Relaxed structures: Fm-3m CoSi2(110) on C2/m As2Te3(001)

6 cells of CoSi2(110) on 4 of As2Te3(001), with [1-10] along [1-10]; the film is strained by +1.7% and −3.0% in the plane and +1.0% along its normal. The learned potential PET-MAD placed the film on the substrate, for up to three pairs of terminations. DFT then relaxed up to 6 Å on each side of the interface, with the rest of the substrate held and the rest of the film rigid, and the same atoms of each slab alone.

The interface (48 As, 42 Co, 84 Si and 72 Te atoms), relaxed in r2SCAN+rVV10:
246
Lattice="2.0108 7.3267 0 -14.0758 7.3267 0 0 0 56" pbc="T T F"
As -10.04 6.978 7.116
As -6.018 6.978 7.116
As -1.996 6.978 7.116
As -12.05 14.304 7.116
Te -4.019 2.103 7.963
Te 0.003 2.103 7.963
Te -10.051 9.429 7.963
Te -6.029 9.429 7.963
Te -8.029 5.908 8.553
Te -4.008 5.908 8.553
Te 0.014 5.908 8.553
Te -10.04 13.234 8.553
As -2.014 1.299 9.932
As -12.068 8.626 9.932
As -8.047 8.626 9.932
As -4.025 8.626 9.932
Te -6.032 3.805 11.029
Te -2.01 3.805 11.029
Te -12.064 11.132 11.029
Te -8.043 11.132 11.029
Te -0.002 0.297 11.685
Te -10.056 7.623 11.685
Te -6.034 7.623 11.685
Te -2.012 7.623 11.685
As -4.022 2.824 12.781
As 0 2.824 12.781
As -10.054 10.151 12.781
As -6.032 10.151 12.781
Te -8.043 5.442 14.241
Te -4.022 5.442 14.241
Te 0 5.442 14.241
Te -10.054 12.769 14.241
Te -2.011 1.92 14.712
Te -12.065 9.246 14.712
Te -8.043 9.246 14.712
Te -4.022 9.246 14.712
As -6.032 4.353 15.738
As -2.011 4.353 15.738
As -12.065 11.68 15.738
As -8.043 11.68 15.738
As 0 0.545 16.992
As -10.054 7.871 16.992
As -6.032 7.871 16.992
As -2.011 7.871 16.992
Te -4.022 2.978 18.019
Te 0 2.978 18.019
Te -10.054 10.305 18.019
Te -6.033 10.305 18.019
Te -12.065 6.782 18.49
Te -8.043 6.782 18.49
Te -4.022 6.782 18.49
Te 0 6.782 18.49
As -2.011 2.074 19.95
As -12.065 9.4 19.95
As -8.043 9.4 19.95
As -4.022 9.4 19.95
Te -6.032 4.606 21.035
Te -2.011 4.606 21.035
Te -12.065 11.932 21.035
Te -8.043 11.932 21.035
Te 0 1.101 21.685
Te -10.054 8.428 21.685
Te -6.032 8.428 21.685
Te -2.011 8.428 21.685
As -4.022 3.634 22.771
As 0 3.634 22.771
As -10.054 10.96 22.771
As -6.032 10.96 22.771
Te -8.043 6.252 24.23
Te -4.022 6.252 24.23
Te 0 6.252 24.23
Te -10.054 13.579 24.23
Te -2.011 2.729 24.702
Te -12.065 10.056 24.702
Te -8.043 10.056 24.702
Te -4.022 10.056 24.702
As -6.032 5.162 25.728
As -2.011 5.162 25.728
As -12.065 12.489 25.728
As -8.043 12.489 25.728
As 0 1.355 26.982
As -10.054 8.681 26.982
As -6.032 8.681 26.982
As -2.011 8.681 26.982
Te -4.022 3.788 28.008
Te 0 3.788 28.008
Te -10.054 11.114 28.008
Te -6.032 11.114 28.008
Te -12.065 7.592 28.48
Te -8.043 7.592 28.48
Te -4.022 7.591 28.48
Te 0 7.591 28.48
As -2.011 2.883 29.94
As -12.065 10.21 29.94
As -8.043 10.21 29.94
As -4.022 10.21 29.94
Te -5.993 5.444 30.909
Te -12.026 12.816 30.897
Te -2.089 5.332 31.138
Te -10.102 5.409 31.133
Te -2.072 8.986 31.599
Te -6.007 9.288 31.629
Te 0.041 1.985 31.685
Te -10.047 9.299 31.681
As 0.074 4.682 32.496
As -7.903 4.773 32.575
As -9.883 11.738 32.904
As -4.312 3.41 33.55
Te -7.942 7.379 33.728
Te -0.2 7.319 33.875
Te -4.169 6.747 33.958
Te -11.86 7.424 33.963
Te -7.949 10.838 34.91
Te -2.095 2.823 34.966
Te -4.205 9.416 35.198
As -9.786 6.29 35.35
As -12.092 14.293 35.359
Te -12.001 11.533 35.488
As -2.666 5.505 35.821
As -5.975 6.013 35.89
Co -8.315 10.269 37.389
Co -0.241 0.386 37.499
Co -9.392 6.598 37.533
Co -3.399 9.061 37.474
Si -0.953 2.557 37.641
Si -3.638 3.167 37.605
Co 0.728 4.085 37.562
Si -8.567 4.461 37.649
Co -4.305 5.332 37.552
Si -5.096 7.517 37.646
Si -7.635 8.095 37.625
Si -10.14 8.778 37.586
Si -12.564 9.219 37.614
Si -6.09 3.914 37.661
Si 0.005 6.237 37.715
Si -2.597 6.976 37.699
Si -9.067 12.377 37.729
Si -11.585 12.924 37.73
Co -2.312 2.906 39.391
Si 0.485 8.078 39.445
Si -7.103 9.982 39.419
Si -9.569 10.482 39.419
Co -7.346 4.173 39.516
Si -0.55 4.414 39.464
Si -3.067 5.084 39.487
Si -5.563 5.671 39.505
Si -8.107 6.332 39.459
Co -1.308 6.605 39.463
Si -10.597 6.871 39.479
Si -13.105 7.518 39.503
Co -6.345 7.826 39.467
Si -2.087 8.77 39.467
Co -11.349 9.022 39.545
Si -4.578 9.334 39.484
Si -12.134 11.148 39.504
Co -10.341 12.643 39.523
Si -3.559 3.214 41.347
Co -8.337 10.253 41.348
Co -0.31 0.483 41.366
Si -1.067 2.636 41.353
Si -6.06 3.875 41.385
Co 0.68 4.145 41.371
Co -4.307 5.374 41.376
Si -0.048 6.312 41.373
Co -9.343 6.594 41.367
Si -2.566 6.885 41.372
Si -5.069 7.535 41.367
Si -7.59 8.099 41.369
Si -10.075 8.749 41.404
Co -3.313 9.044 41.366
Si -12.645 9.318 41.391
Si -6.601 11.759 41.395
Si -9.076 12.411 41.403
Si -11.634 12.972 41.385
Co -2.313 2.931 43.267
Co -7.34 4.152 43.267
Si -0.561 4.433 43.267
Si -3.059 5.092 43.267
Si -5.588 5.654 43.267
Si -8.086 6.313 43.267
Co -1.307 6.595 43.267
Si -10.615 6.875 43.267
Si -13.113 7.534 43.267
Co -6.334 7.816 43.267
Si 0.444 8.096 43.267
Si -2.054 8.755 43.267
Co -11.361 9.037 43.267
Si -4.583 9.318 43.267
Si -7.081 9.976 43.267
Si -9.61 10.539 43.267
Si -12.108 11.197 43.267
Co -10.356 12.7 43.267
Si -1.043 2.651 45.133
Si -3.585 3.21 45.128
Si -6.071 3.872 45.133
Si -0.038 6.314 45.133
Si -2.58 6.873 45.128
Si -5.065 7.535 45.133
Si -7.607 8.094 45.128
Si -10.092 8.756 45.133
Si -12.634 9.315 45.128
Si -6.601 11.758 45.128
Si -9.087 12.419 45.133
Si -11.628 12.979 45.128
Co -0.305 0.487 45.177
Co 0.7 4.15 45.177
Co -4.327 5.371 45.177
Co -9.354 6.592 45.177
Co -3.321 9.035 45.177
Co -8.348 10.256 45.177
Co -2.321 2.934 47.001
Co -7.348 4.155 47.001
Co -1.315 6.597 47.001
Co -6.343 7.819 47.001
Co -11.37 9.04 47.001
Co -10.364 12.703 47.001
Si -0.562 4.437 47.065
Si -3.07 5.098 47.07
Si -5.589 5.658 47.065
Si -8.097 6.319 47.07
Si -10.616 6.879 47.065
Si -13.124 7.54 47.07
Si 0.444 8.1 47.065
Si -2.064 8.761 47.07
Si -4.583 9.321 47.065
Si -7.091 9.982 47.07
Si -9.61 10.542 47.065
Si -12.118 11.203 47.07
Co -0.31 0.498 48.921
Si -1.036 2.658 48.867
Si -3.602 3.222 48.866
Si -6.064 3.879 48.867
Co 0.695 4.161 48.921
Co -4.332 5.382 48.921
Si -0.031 6.321 48.867
Co -9.359 6.603 48.921
Si -2.597 6.886 48.866
Si -5.058 7.542 48.867
Si -7.624 8.107 48.866
Si -10.085 8.764 48.867
Co -3.327 9.046 48.921
Si -12.651 9.328 48.866
Co -8.354 10.267 48.921
Si -6.619 11.77 48.866
Si -9.08 12.427 48.867
Si -11.646 12.991 48.866

The strained slab of Fm-3m CoSi2(110) alone (42 Co and 84 Si atoms), relaxed in r2SCAN+rVV10:
126
Lattice="2.0108 7.3267 0 -14.0758 7.3267 0 0 0 25.6" pbc="T T F"
Co -0.296 0.483 7.09
Co 0.709 4.146 7.09
Co -4.315 5.367 7.09
Co -9.344 6.588 7.091
Co -3.31 9.03 7.09
Co -8.338 10.251 7.091
Si -1.051 2.645 7.181
Si -3.56 3.205 7.182
Si -6.072 3.864 7.182
Si -0.046 6.308 7.181
Si -2.554 6.868 7.181
Si -5.066 7.528 7.182
Si -7.586 8.09 7.183
Si -10.096 8.749 7.182
Si -12.614 9.312 7.183
Si -6.58 11.754 7.183
Si -9.09 12.413 7.183
Si -11.609 12.975 7.183
Co -2.305 2.924 9.044
Co -7.331 4.144 9.039
Si -0.537 4.425 8.987
Si -3.067 5.085 8.985
Si -5.563 5.646 8.986
Si -8.094 6.306 8.986
Co -1.3 6.587 9.044
Si -10.591 6.868 8.988
Si -13.122 7.528 8.985
Co -6.326 7.807 9.039
Si 0.469 8.088 8.987
Si -2.062 8.749 8.985
Co -11.354 9.03 9.04
Si -4.558 9.309 8.986
Si -7.088 9.969 8.986
Si -9.586 10.531 8.988
Si -12.116 11.191 8.985
Co -10.349 12.693 9.04
Co -0.292 0.479 10.891
Si -1.029 2.638 10.915
Si -3.578 3.205 10.916
Si -6.057 3.859 10.914
Co 0.714 4.143 10.891
Co -4.315 5.363 10.891
Si -0.024 6.301 10.915
Co -9.341 6.585 10.891
Si -2.573 6.868 10.916
Si -5.052 7.522 10.914
Si -7.599 8.089 10.915
Si -10.079 8.743 10.914
Co -3.309 9.027 10.891
Si -12.626 9.311 10.915
Co -8.336 10.248 10.891
Si -6.593 11.753 10.915
Si -9.073 12.407 10.914
Si -11.62 12.974 10.915
Co -2.303 2.92 12.799
Co -7.33 4.141 12.799
Si -0.552 4.422 12.799
Si -3.049 5.081 12.799
Si -5.579 5.643 12.799
Si -8.076 6.302 12.799
Co -1.298 6.584 12.799
Si -10.606 6.864 12.799
Si -13.103 7.523 12.799
Co -6.325 7.805 12.799
Si 0.454 8.085 12.799
Si -2.044 8.744 12.799
Co -11.352 9.026 12.799
Si -4.573 9.306 12.799
Si -7.071 9.965 12.799
Si -9.6 10.528 12.799
Si -12.098 11.187 12.799
Co -10.346 12.689 12.799
Co -0.295 0.476 14.709
Si -1.034 2.64 14.665
Si -3.576 3.199 14.66
Si -6.061 3.861 14.665
Co 0.71 4.139 14.709
Co -4.317 5.36 14.709
Si -0.028 6.303 14.665
Co -9.344 6.581 14.709
Si -2.57 6.862 14.66
Si -5.056 7.524 14.665
Si -7.597 8.083 14.66
Si -10.082 8.745 14.665
Co -3.312 9.024 14.709
Si -12.624 9.304 14.66
Co -8.339 10.245 14.709
Si -6.592 11.747 14.66
Si -9.077 12.409 14.665
Si -11.619 12.968 14.66
Co -2.311 2.923 16.532
Co -7.338 4.144 16.532
Co -1.306 6.586 16.532
Co -6.333 7.808 16.532
Co -11.36 9.029 16.532
Co -10.354 12.692 16.532
Si -0.552 4.426 16.597
Si -3.06 5.087 16.602
Si -5.579 5.647 16.597
Si -8.087 6.308 16.602
Si -10.606 6.868 16.597
Si -13.114 7.529 16.602
Si 0.453 8.089 16.597
Si -2.055 8.75 16.602
Si -4.574 9.31 16.597
Si -7.082 9.971 16.602
Si -9.601 10.531 16.597
Si -12.109 11.192 16.602
Si -1.027 2.647 18.399
Si -3.593 3.211 18.398
Si -6.054 3.868 18.399
Si -0.021 6.31 18.399
Si -2.587 6.875 18.398
Si -5.049 7.531 18.399
Si -7.614 8.096 18.398
Si -10.075 8.752 18.399
Si -12.642 9.317 18.398
Si -6.609 11.759 18.398
Si -9.07 12.416 18.399
Si -11.636 12.98 18.398
Co -0.301 0.487 18.453
Co 0.705 4.15 18.453
Co -4.322 5.371 18.453
Co -9.35 6.592 18.453
Co -3.317 9.035 18.453
Co -8.344 10.256 18.453
